Relaxed structures from a DFT study of gaseous Au(CO); name: carbonylgold

They can include metastable forms and fragments. An ion may have rearranged or come apart. Learned potentials proposed many of the starting structures.

The neutral form of Au(CO) (1 Au, 1 C and 1 O atoms, doublet), relaxed in ωB97X-D3(BJ):
3
pbc="F F F"
Au 1.142 -0.912 -0.858
C -0.034 0.314 0.316
O -1.108 0.598 0.542

The cation of Au(CO) (1 Au, 1 C and 1 O atoms, charge +1, singlet), relaxed in ωB97X-D3(BJ):
3
pbc="F F F"
Au 1.33 -0.772 -0.689
C -0.225 0.131 0.118
O -1.105 0.641 0.572

The anion of Au(CO) (1 Au, 1 C and 1 O atoms, charge -1, singlet), relaxed in ωB97X-D3(BJ):
3
pbc="F F F"
Au 1.215 -1.206 -1.108
C -0.043 0.645 0.619
O -1.172 0.561 0.489
